Relaxed structures from a DFT study of CH3C(CH3)(O)NC(CH3)N adsorbed on Cu(111)

They can include metastable forms and reference structures, such as a clean host or a free molecule. Learned potentials proposed many of the starting structures, and made any amorphous part.

A slab (C5Cu64H9N2O), relaxed in rev-vdW-DF2 with the first 32 atoms held:
81
Lattice="10.2041 0 0 -5.102 8.837 0 0 0 25" pbc="T T F"
Cu 1.276 0.736 6
Cu 3.826 0.736 6
Cu 6.378 0.736 6
Cu 8.929 0.736 6
Cu 0 2.946 6
Cu 2.551 2.946 6
Cu 5.102 2.946 6
Cu 7.653 2.946 6
Cu -1.276 5.155 6
Cu 1.275 5.155 6
Cu 3.826 5.155 6
Cu 6.378 5.155 6
Cu -2.551 7.364 6
Cu 0 7.364 6
Cu 2.551 7.364 6
Cu 5.102 7.364 6
Cu 0 0 8.083
Cu 2.551 0 8.083
Cu 5.102 0 8.083
Cu 7.653 0 8.083
Cu -1.276 2.209 8.083
Cu 1.275 2.209 8.083
Cu 3.826 2.209 8.083
Cu 6.378 2.209 8.083
Cu -2.551 4.418 8.083
Cu 0 4.418 8.083
Cu 2.551 4.418 8.083
Cu 5.102 4.418 8.083
Cu -3.827 6.628 8.083
Cu -1.276 6.628 8.083
Cu 1.276 6.628 8.083
Cu 3.826 6.628 8.083
Cu 5.084 1.482 10.133
Cu -1.297 3.694 10.142
Cu 3.795 3.689 10.144
Cu 6.354 3.697 10.132
Cu -2.575 5.918 10.124
Cu -0.02 5.899 10.145
Cu 2.524 5.905 10.149
Cu -3.856 8.125 10.145
Cu -1.301 8.13 10.127
Cu -0.034 1.465 10.173
Cu 2.527 1.529 10.193
Cu 7.652 1.469 10.182
Cu 1.261 3.682 10.156
Cu 5.078 5.932 10.161
Cu 1.282 8.098 10.177
Cu 3.797 8.109 10.197
Cu 3.868 5.158 12.14
Cu 1.301 0.79 12.191
Cu 3.804 0.764 12.213
Cu 6.315 0.75 12.206
Cu -0.078 2.94 12.171
Cu 5.108 2.941 12.18
Cu 7.61 2.965 12.212
Cu -1.34 5.173 12.192
Cu 1.126 5.176 12.197
Cu 6.379 5.164 12.176
Cu -2.557 7.384 12.185
Cu -0.075 7.403 12.191
Cu 5.145 7.389 12.24
Cu 8.843 0.765 12.317
Cu 2.471 7.351 12.286
Cu 2.532 2.94 12.447
N 2.446 4.594 13.475
O 4.515 8.518 13.804
N 3.088 6.722 14.102
C 2.884 5.442 14.434
C 3.87 7.757 14.826
H 7.257 0.231 14.925
H 5.595 6.474 15.151
C 2.918 8.663 15.607
C 5.005 7.22 15.707
C 3.091 4.854 15.808
H 2.406 4.005 15.92
H 4.117 4.472 15.913
H -4.54 8.065 15.947
H 8.579 0.664 16.05
H 2.411 8.104 16.409
H 2.904 5.584 16.605
H 4.651 6.78 16.646

A slab (C5Cu64H9N2O), relaxed in rev-vdW-DF2 with the first 32 atoms held:
81
Lattice="10.2041 0 0 -5.102 8.837 0 0 0 25" pbc="T T F"
Cu 1.276 0.736 6
Cu 3.826 0.736 6
Cu 6.378 0.736 6
Cu 8.929 0.736 6
Cu 0 2.946 6
Cu 2.551 2.946 6
Cu 5.102 2.946 6
Cu 7.653 2.946 6
Cu -1.276 5.155 6
Cu 1.275 5.155 6
Cu 3.826 5.155 6
Cu 6.378 5.155 6
Cu -2.551 7.364 6
Cu 0 7.364 6
Cu 2.551 7.364 6
Cu 5.102 7.364 6
Cu 0 0 8.083
Cu 2.551 0 8.083
Cu 5.102 0 8.083
Cu 7.653 0 8.083
Cu -1.276 2.209 8.083
Cu 1.275 2.209 8.083
Cu 3.826 2.209 8.083
Cu 6.378 2.209 8.083
Cu -2.551 4.418 8.083
Cu 0 4.418 8.083
Cu 2.551 4.418 8.083
Cu 5.102 4.418 8.083
Cu -3.827 6.628 8.083
Cu -1.276 6.628 8.083
Cu 1.276 6.628 8.083
Cu 3.826 6.628 8.083
Cu 2.521 1.497 10.145
Cu 5.076 1.502 10.127
Cu 6.359 3.692 10.133
Cu -2.575 5.907 10.132
Cu -0.022 5.904 10.142
Cu 5.07 5.898 10.145
Cu -1.3 8.128 10.124
Cu 1.255 8.108 10.145
Cu 3.799 8.115 10.149
Cu -0.03 1.482 10.197
Cu 7.659 1.47 10.177
Cu -1.277 3.679 10.182
Cu 1.241 3.674 10.174
Cu 3.802 3.739 10.193
Cu 2.536 5.891 10.156
Cu -3.851 8.142 10.162
Cu 5.142 7.367 12.141
Cu 1.317 0.762 12.242
Cu 3.82 0.757 12.186
Cu 6.302 0.775 12.191
Cu 2.576 3 12.191
Cu 5.079 2.973 12.213
Cu 7.59 2.96 12.206
Cu 1.197 5.15 12.172
Cu -1.319 5.175 12.212
Cu 6.383 5.151 12.18
Cu -2.551 7.374 12.177
Cu -0.065 7.382 12.192
Cu 2.4 7.385 12.196
Cu 8.848 0.723 12.285
Cu -0.086 2.974 12.317
Cu 3.806 5.15 12.449
N 3.721 6.804 13.476
O 0.685 1.891 13.807
N 9.459 0.097 14.103
C 4.15 7.655 14.437
C 0.036 1.132 14.828
H 8.527 2.446 14.922
H -3.344 8.684 15.159
C -0.916 2.041 15.606
C 1.167 0.594 15.712
C 4.341 7.073 15.815
H 3.651 6.227 15.926
H 5.365 6.685 15.93
H 1.827 1.437 15.955
H -0.357 2.877 16.049
H 8.779 1.483 16.407
H 4.152 7.807 16.608
H 0.81 0.155 16.651

A slab (C5Cu64H9N2O), relaxed in rev-vdW-DF2 with the first 32 atoms held:
81
Lattice="10.2041 0 0 -5.102 8.837 0 0 0 25" pbc="T T F"
Cu 1.276 0.736 6
Cu 3.826 0.736 6
Cu 6.378 0.736 6
Cu 8.929 0.736 6
Cu 0 2.946 6
Cu 2.551 2.946 6
Cu 5.102 2.946 6
Cu 7.653 2.946 6
Cu -1.276 5.155 6
Cu 1.275 5.155 6
Cu 3.826 5.155 6
Cu 6.378 5.155 6
Cu -2.551 7.364 6
Cu 0 7.364 6
Cu 2.551 7.364 6
Cu 5.102 7.364 6
Cu 0 0 8.083
Cu 2.551 0 8.083
Cu 5.102 0 8.083
Cu 7.653 0 8.083
Cu -1.276 2.209 8.083
Cu 1.275 2.209 8.083
Cu 3.826 2.209 8.083
Cu 6.378 2.209 8.083
Cu -2.551 4.418 8.083
Cu 0 4.418 8.083
Cu 2.551 4.418 8.083
Cu 5.102 4.418 8.083
Cu -3.827 6.628 8.083
Cu -1.276 6.628 8.083
Cu 1.276 6.628 8.083
Cu 3.826 6.628 8.083
Cu -0.016 1.479 10.14
Cu 7.611 1.48 10.134
Cu -1.314 3.685 10.129
Cu 1.259 3.69 10.142
Cu 6.341 3.678 10.132
Cu -2.576 5.903 10.137
Cu -0.022 5.901 10.138
Cu -3.842 8.116 10.123
Cu -1.285 8.131 10.144
Cu 2.555 1.485 10.151
Cu 5.037 1.465 10.202
Cu 3.806 3.731 10.192
Cu 2.543 5.911 10.201
Cu 5.069 5.907 10.158
Cu 1.288 8.098 10.187
Cu 3.807 8.1 10.157
Cu -2.527 7.297 12.147
Cu 5.12 7.405 12.143
Cu 1.216 0.845 12.166
Cu 6.315 0.755 12.224
Cu 8.86 0.793 12.166
Cu 5.06 2.933 12.224
Cu 7.607 2.95 12.212
Cu -0.055 2.976 12.191
Cu 2.52 2.999 12.191
Cu -1.305 5.139 12.188
Cu 1.207 5.144 12.189
Cu 6.358 5.108 12.164
Cu 0 7.354 12.183
Cu 3.821 5.144 12.349
Cu 2.512 7.418 12.343
Cu 3.785 0.744 12.51
N -2.813 8.698 13.491
O 3.425 6.437 13.857
N 5.437 7.594 14.059
C -3.658 8.222 14.449
C 4.336 6.967 14.824
H 5.375 5.083 15.009
H 3.233 8.819 14.977
C 3.564 8.006 15.643
C 4.839 5.79 15.663
C -3.24 8.445 15.878
H 2.064 0.679 16.024
H 3.98 5.269 16.109
H 2.676 7.533 16.085
H -2.292 7.913 16.053
H 4.175 8.438 16.448
H 5.516 6.112 16.465
H -3.978 8.111 16.613

A slab (C5Cu64H9N2O), relaxed in rev-vdW-DF2 with the first 32 atoms held:
81
Lattice="10.2041 0 0 -5.102 8.837 0 0 0 25" pbc="T T F"
Cu 1.276 0.736 6
Cu 3.826 0.736 6
Cu 6.378 0.736 6
Cu 8.929 0.736 6
Cu 0 2.946 6
Cu 2.551 2.946 6
Cu 5.102 2.946 6
Cu 7.653 2.946 6
Cu -1.276 5.155 6
Cu 1.275 5.155 6
Cu 3.826 5.155 6
Cu 6.378 5.155 6
Cu -2.551 7.364 6
Cu 0 7.364 6
Cu 2.551 7.364 6
Cu 5.102 7.364 6
Cu 0 0 8.083
Cu 2.551 0 8.083
Cu 5.102 0 8.083
Cu 7.653 0 8.083
Cu -1.276 2.209 8.083
Cu 1.275 2.209 8.083
Cu 3.826 2.209 8.083
Cu 6.378 2.209 8.083
Cu -2.551 4.418 8.083
Cu 0 4.418 8.083
Cu 2.551 4.418 8.083
Cu 5.102 4.418 8.083
Cu -3.827 6.628 8.083
Cu -1.276 6.628 8.083
Cu 1.276 6.628 8.083
Cu 3.826 6.628 8.083
Cu -0.02 1.478 10.128
Cu 7.628 1.483 10.138
Cu -1.296 3.701 10.128
Cu 6.352 3.699 10.129
Cu -2.567 5.911 10.139
Cu 5.069 5.896 10.12
Cu -3.839 8.111 10.137
Cu -1.29 8.116 10.145
Cu 3.806 8.103 10.131
Cu 2.54 1.511 10.179
Cu 5.12 1.474 10.203
Cu 1.244 3.691 10.182
Cu 3.776 3.683 10.168
Cu 0.008 5.902 10.181
Cu 2.506 5.89 10.164
Cu 1.262 8.147 10.2
Cu -0.072 2.927 12.146
Cu 1.269 0.707 12.173
Cu 3.831 0.745 12.225
Cu 8.897 0.657 12.16
Cu 5.033 2.983 12.196
Cu 7.549 3.023 12.161
Cu -1.322 5.216 12.173
Cu 3.83 5.192 12.181
Cu 6.341 5.195 12.181
Cu 2.519 7.335 12.194
Cu -2.57 7.387 12.217
Cu -0.018 7.41 12.224
Cu 5.089 7.362 12.185
Cu 2.514 2.921 12.335
Cu 1.217 5.186 12.336
Cu 6.363 0.758 12.546
N 7.886 1.648 13.52
O 1.648 3.926 13.86
N -0.369 2.772 14.066
C 8.732 2.141 14.466
C 0.727 3.416 14.827
H 1.825 1.567 15.034
H -0.311 5.305 14.959
C 0.217 4.613 15.634
C 1.49 2.397 15.677
C 8.324 1.921 15.899
H 8.224 0.84 16.075
H 7.329 2.365 16.054
H 2.376 2.879 16.113
H 1.072 5.143 16.078
H -0.47 4.312 16.437
H 0.873 1.987 16.488
H -1.181 2.341 16.628

A slab (C5Cu64H9N2O), relaxed in rev-vdW-DF2 with the first 32 atoms held:
81
Lattice="10.2041 0 0 -5.102 8.837 0 0 0 25" pbc="T T F"
Cu 1.276 0.736 6
Cu 3.826 0.736 6
Cu 6.378 0.736 6
Cu 8.929 0.736 6
Cu 0 2.946 6
Cu 2.551 2.946 6
Cu 5.102 2.946 6
Cu 7.653 2.946 6
Cu -1.276 5.155 6
Cu 1.275 5.155 6
Cu 3.826 5.155 6
Cu 6.378 5.155 6
Cu -2.551 7.364 6
Cu 0 7.364 6
Cu 2.551 7.364 6
Cu 5.102 7.364 6
Cu 0 0 8.083
Cu 2.551 0 8.083
Cu 5.102 0 8.083
Cu 7.653 0 8.083
Cu -1.276 2.209 8.083
Cu 1.275 2.209 8.083
Cu 3.826 2.209 8.083
Cu 6.378 2.209 8.083
Cu -2.551 4.418 8.083
Cu 0 4.418 8.083
Cu 2.551 4.418 8.083
Cu 5.102 4.418 8.083
Cu -3.827 6.628 8.083
Cu -1.276 6.628 8.083
Cu 1.276 6.628 8.083
Cu 3.826 6.628 8.083
Cu -0.018 1.49 10.125
Cu -1.294 3.695 10.119
Cu -2.565 5.897 10.131
Cu 2.525 5.897 10.136
Cu 5.083 5.9 10.146
Cu -3.839 8.111 10.136
Cu 1.249 8.111 10.142
Cu 3.802 8.113 10.144
Cu 2.56 1.475 10.189
Cu 5.08 1.483 10.181
Cu 7.621 1.482 10.158
Cu 1.268 3.68 10.157
Cu 3.81 3.678 10.165
Cu 6.34 3.686 10.173
Cu -0.031 5.925 10.166
Cu -1.285 8.124 10.185
Cu 1.202 0.728 12.169
Cu 6.446 0.783 12.229
Cu 8.923 0.755 12.196
Cu -0.056 2.961 12.198
Cu 7.658 2.98 12.198
Cu -1.315 5.148 12.196
Cu 1.238 5.162 12.191
Cu 3.799 5.207 12.178
Cu 6.362 5.192 12.205
Cu -2.618 7.341 12.18
Cu 2.545 7.364 12.185
Cu 5.069 7.38 12.217
Cu 3.734 0.684 12.333
Cu 2.43 3.006 12.254
Cu 5.155 3.038 12.264
Cu -0.024 7.269 12.317
N 0.088 8.797 13.428
O 3.774 2.337 13.55
C 5.279 0.206 14.796
H 2.092 0.774 14.941
C 3.782 2.135 15.002
H 1.643 2.5 15.125
H 2.083 8.088 15.11
H 5.2 3.747 15.28
H 3.483 4.265 15.281
C 2.367 1.726 15.425
N 4.701 1.137 15.475
H 0.682 7.059 15.455
C 4.184 3.482 15.61
C 1.072 8.084 15.55
H 2.324 1.588 16.513
H 1.125 8.367 16.607
H 4.177 3.419 16.706
